Relaxed point defects in Co4Al13 (C2/m)

Each is one defect in a periodic cell, named by the atoms that it adds and removes. Nearby atoms may have rearranged, and its site needn't be the most stable one. Unless it was free, the lattice is the bulk crystal's, which may come from another functional.

One interstitial S atom (Al78Co24S), relaxed in r2SCAN with the lattice free:
103
Lattice="-7.5401 4.1014 -0.0142 3.7921 -8.1265 -11.7121 -7.5022 -12.2345 0.0556" pbc="T T T"
Al -3.729 -4.036 -11.671
Al -1.753 -14.025 -11.452
Al -1.768 -10.394 -11.469
Al -9.237 -14.496 -11.429
Al -7.789 -12.196 -11.402
Al -1.698 -5.805 -11.423
Al -0.265 -8.153 -11.333
Al -2.918 -8.091 -10.768
Al -2.873 -16.316 -10.714
Co -5.432 -8.115 -10.357
Co -5.393 -16.305 -10.323
Co -5.728 -12.205 -10.259
Co 1.801 -8.129 -10.223
Al -7.022 -14.476 -9.709
Al -4.254 -14.114 -9.692
Al 0.485 -10.393 -9.722
Al -4.262 -10.303 -9.718
Al -7.038 -9.927 -9.73
Al -4.266 -5.938 -9.705
Al 0.491 -5.839 -9.726
Al -4.243 -18.473 -9.615
Al -1.965 -12.202 -9.228
Al -2.02 -4.046 -9.191
Co -9.411 -14.021 -9.087
Co -9.421 -10.365 -9.125
Co -1.879 -9.932 -9.127
Co -1.883 -6.309 -9.106
Al -7.898 -12.187 -8.552
Al -0.351 -8.114 -8.542
Al -10.886 -12.185 -8.278
Al -3.368 -8.128 -8.32
Al -5.338 -12.242 -7.868
Al -5.935 -8.044 -7.903
Al -5.905 -16.246 -7.826
Al -5.348 -4.058 -7.842
Al -3.188 -10.469 -7.168
Al -8.01 -9.898 -7.18
Al -7.964 -6.287 -7.178
Al -0.445 -5.822 -7.162
Al -7.944 -14.447 -7.121
Al -3.231 -13.943 -7.127
Al -3.245 -5.794 -7.131
Al -3.228 -2.295 -7.139
Al -9.358 -12.204 -6.077
Co -7.024 -12.162 -6.078
Al -5.605 -10.088 -6.087
Al -1.841 -8.124 -6.109
Co -7.049 -4.032 -6.07
Co -11.713 -12.154 -5.971
Co -4.181 -8.098 -6.044
Al -5.619 -1.995 -5.9
Al -5.585 -14.202 -5.829
Al -5.614 -6.073 -5.835
Co -4.142 -12.147 -5.702
Co -7.038 -8.094 -5.678
Co -4.186 -4.053 -5.659
Co 0.482 -4.017 -5.65
Al -9.367 -8.089 -5.603
Al -1.861 -4.031 -5.566
Al -7.975 -10.426 -4.564
Al -7.991 -5.773 -4.573
Al -7.973 -2.282 -4.574
Al -7.944 -13.923 -4.489
Al -10.724 -10.413 -4.522
Al -3.291 -9.967 -4.538
Al -3.255 -6.34 -4.524
Al -3.285 -1.808 -4.535
Al -5.687 -11.578 -3.951
Al -5.856 -3.979 -3.87
Al -5.316 -8.218 -3.831
Al -5.349 -0.147 -3.839
Al -7.867 -8.115 -3.376
Al -0.356 -4.06 -3.362
S -13.242 -9.584 -3.132
Al -10.748 -8.132 -3.087
Al -3.335 -4.089 -3.08
Co -9.316 -6.286 -2.592
Co -1.817 -5.921 -2.581
Al -9.262 -4.055 -2.572
Co -1.837 -2.246 -2.593
Al -9.158 -12.234 -2.479
Co -9.364 -9.982 -2.533
Al -4.206 -6.37 -1.958
Al -11.74 -5.865 -1.981
Al -6.971 -5.946 -2.007
Al -6.978 -2.191 -2.029
Al -4.188 -1.817 -1.951
Al -7.008 -10.284 -1.932
Al -11.584 -10.637 -1.839
Al -7.217 2.033 -1.643
Co -5.509 -4.089 -1.45
Co -13.036 -8.093 -1.445
Co -5.83 -8.141 -1.315
Co -5.826 -0.081 -1.295
Al -8.483 -0.117 -0.955
Al -8.374 -8.111 -0.935
Al -9.534 -5.828 -0.259
Al -9.564 -2.354 -0.264
Al -9.445 -10.436 -0.165
Al -10.996 -8.175 -0.238
Al -3.544 -4.11 -0.174
Al -2.007 -1.81 -0.223
Al -7.515 -4.086 0.004
